Relaxed crystal structures

K3OCl (Pnma), relaxed in r2SCAN:
{"group": "Pnma", "cell": {"a": 7.316, "b": 10.21, "c": 7.161}, "sites": [["K", "4c", 0.0234, 0.25, 0.0722], ["K", "8d", 0.2103, 0.0385, 0.7093], ["O", "4a", 0, 0, 0], ["Cl", "4c", 0.4551, 0.25, 0.9882]]}

NaIO3 (R3m), relaxed in r2SCAN:
{"group": "R3m", "cell": {"a": 6.004, "c": 8.575}, "sites": [["Na", "3a", 0, 0, 0.46], ["I", "3a", 0, 0, 0.0506], ["O", "9b", 0.1552, 0.8448, 0.9532]]}
